Relaxed structures: Fm-3m Au(111) on I4/mcm Ta2Si(211)

11 cells of Au(111) on 2 of Ta2Si(211), with [1-21] along [1-1-1]; the film is strained by −0.1% and −1.7% in the plane and +1.3% along its normal. The learned potential PET-MAD placed the film on the substrate, for up to three pairs of terminations. DFT then relaxed up to 6 Å on each side of the interface, with the rest of the substrate held and the rest of the film rigid, and the same atoms of each slab alone.

The interface (Au55Si20Ta40), relaxed in r2SCAN+rVV10:
115
Lattice="5.0281 0 0 -2.4722 15.7159 0 0 0 35.84" pbc="T T F"
Si 1.903 7.547 6.67
Si 0.667 15.405 6.67
Ta 0.665 3.212 7.187
Ta -0.571 11.07 7.187
Ta 0.558 0.17 7.493
Ta 3.107 5.207 7.458
Ta -0.678 8.028 7.493
Ta 1.871 13.065 7.458
Ta 3.114 2.093 7.81
Si 0.601 5.761 7.773
Ta 1.878 9.951 7.81
Si -0.635 13.619 7.773
Si 4.398 3.927 9.246
Si 3.162 11.785 9.246
Ta 1.913 7.488 9.379
Ta 0.677 15.346 9.379
Ta 0.609 1.686 9.757
Ta 1.862 4.417 9.828
Ta -0.627 9.544 9.757
Ta 0.626 12.275 9.828
Ta -0.657 6.376 10.133
Ta -1.893 14.234 10.133
Si 3.129 2.119 10.402
Si 1.893 9.977 10.402
Si 1.889 0.301 11.602
Si 0.653 8.159 11.602
Ta -0.584 3.931 11.818
Ta -1.821 11.789 11.818
Ta 4.41 0.733 12.236
Ta 1.91 5.941 12.189
Ta 3.174 8.591 12.236
Ta 0.674 13.799 12.189
Ta 1.863 2.727 12.601
Ta 0.621 10.589 12.602
Si -0.609 6.354 12.81
Si -1.854 14.213 12.797
Si 3.175 4.53 14.018
Si 1.923 12.393 14.035
Ta 1.906 0.269 14.231
Ta 0.669 8.137 14.243
Ta 4.448 2.267 14.617
Ta 3.193 10.127 14.606
Ta -0.583 12.826 14.649
Ta 0.672 4.957 14.669
Ta 1.896 14.862 15.039
Ta 3.142 6.989 15.052
Si 1.933 2.717 15.186
Si 0.675 10.581 15.199
Si 0.653 0.875 16.519
Si -0.61 8.764 16.531
Ta 3.194 4.538 16.607
Ta 1.846 12.455 16.662
Ta 0.687 6.543 16.955
Ta -0.605 14.306 16.985
Ta 3.122 1.461 17.095
Ta 1.878 9.266 17.066
Ta -0.718 11.232 17.241
Ta 0.654 3.31 17.311
Si 3.205 6.965 17.698
Si 1.83 14.887 17.678
Au 1.924 5.215 19.102
Au -0.058 1.153 19.301
Au 2.503 10.922 19.297
Au 0.362 12.589 19.309
Au -0.125 9.631 19.458
Au -2.105 13.731 19.454
Au 0.076 15.483 19.504
Au 2.255 2.528 19.573
Au -0.552 4.021 19.578
Au -0.345 6.794 19.668
Au 2.2 8.134 19.655
Au 0.709 11.098 21.841
Au -1.788 15.346 21.826
Au 3.185 1.048 21.942
Au 0.596 2.478 21.902
Au 0.633 5.332 21.886
Au 3.178 9.657 21.887
Au -1.778 12.474 21.895
Au 0.752 13.912 21.86
Au 3.082 3.927 21.99
Au 3.102 6.75 21.979
Au 0.608 8.229 21.984
Au 1.46 1.061 24.309
Au 3.978 2.49 24.309
Au 1.468 3.918 24.309
Au 3.986 5.347 24.309
Au 1.476 6.776 24.309
Au -1.035 8.205 24.309
Au 1.483 9.633 24.309
Au -1.027 11.062 24.309
Au 1.491 12.491 24.309
Au -1.019 13.919 24.309
Au 1.498 15.348 24.309
Au 4.814 1.066 26.715
Au 2.304 2.494 26.715
Au -0.207 3.923 26.715
Au 2.311 5.352 26.715
Au -0.199 6.781 26.715
Au 2.319 8.209 26.715
Au -0.191 9.638 26.715
Au 2.326 11.067 26.715
Au -0.184 12.496 26.715
Au 2.334 13.924 26.715
Au -0.176 15.353 26.715
Au 3.138 1.065 29.182
Au 0.628 2.493 29.182
Au 3.146 3.922 29.182
Au 0.636 5.351 29.182
Au 3.153 6.78 29.182
Au 0.643 8.208 29.182
Au 3.161 9.637 29.182
Au 0.651 11.066 29.182
Au -1.859 12.494 29.182
Au 0.658 13.923 29.182
Au -1.852 15.352 29.182

The strained slab of Fm-3m Au(111) alone (Au55), relaxed in r2SCAN+rVV10:
55
Lattice="5.0281 0 0 -2.4722 15.7159 0 0 0 23.04" pbc="T T F"
Au 4.845 1.105 6.702
Au 2.335 2.534 6.702
Au -0.175 3.963 6.703
Au 2.343 5.392 6.703
Au -0.167 6.82 6.703
Au 2.35 8.249 6.703
Au -0.161 9.678 6.702
Au 2.357 11.106 6.702
Au -0.152 12.535 6.702
Au 2.366 13.964 6.702
Au -0.145 15.393 6.702
Au 3.172 1.106 9.142
Au 0.662 2.534 9.143
Au 3.179 3.963 9.142
Au 0.668 5.392 9.142
Au 3.185 6.821 9.143
Au 0.674 8.25 9.142
Au 3.192 9.678 9.143
Au 0.681 11.107 9.142
Au -1.829 12.536 9.142
Au 0.69 13.965 9.142
Au -1.819 15.393 9.142
Au 1.494 1.108 11.523
Au 4.011 2.537 11.523
Au 1.501 3.965 11.523
Au 4.019 5.394 11.523
Au 1.509 6.823 11.523
Au -1.002 8.252 11.523
Au 1.516 9.68 11.523
Au -0.994 11.109 11.523
Au 1.524 12.538 11.523
Au -0.986 13.966 11.523
Au 1.532 15.395 11.523
Au 4.847 1.113 13.929
Au 2.337 2.541 13.929
Au -0.174 3.97 13.929
Au 2.344 5.399 13.929
Au -0.166 6.827 13.929
Au 2.352 8.256 13.929
Au -0.158 9.685 13.929
Au 2.36 11.114 13.929
Au -0.151 12.542 13.929
Au 2.367 13.971 13.929
Au -0.143 15.4 13.929
Au 3.171 1.111 16.395
Au 0.661 2.54 16.395
Au 3.179 3.969 16.395
Au 0.669 5.398 16.395
Au 3.187 6.826 16.395
Au 0.676 8.255 16.395
Au 3.194 9.684 16.395
Au 0.684 11.113 16.395
Au -1.826 12.541 16.395
Au 0.691 13.97 16.395
Au -1.819 15.399 16.395
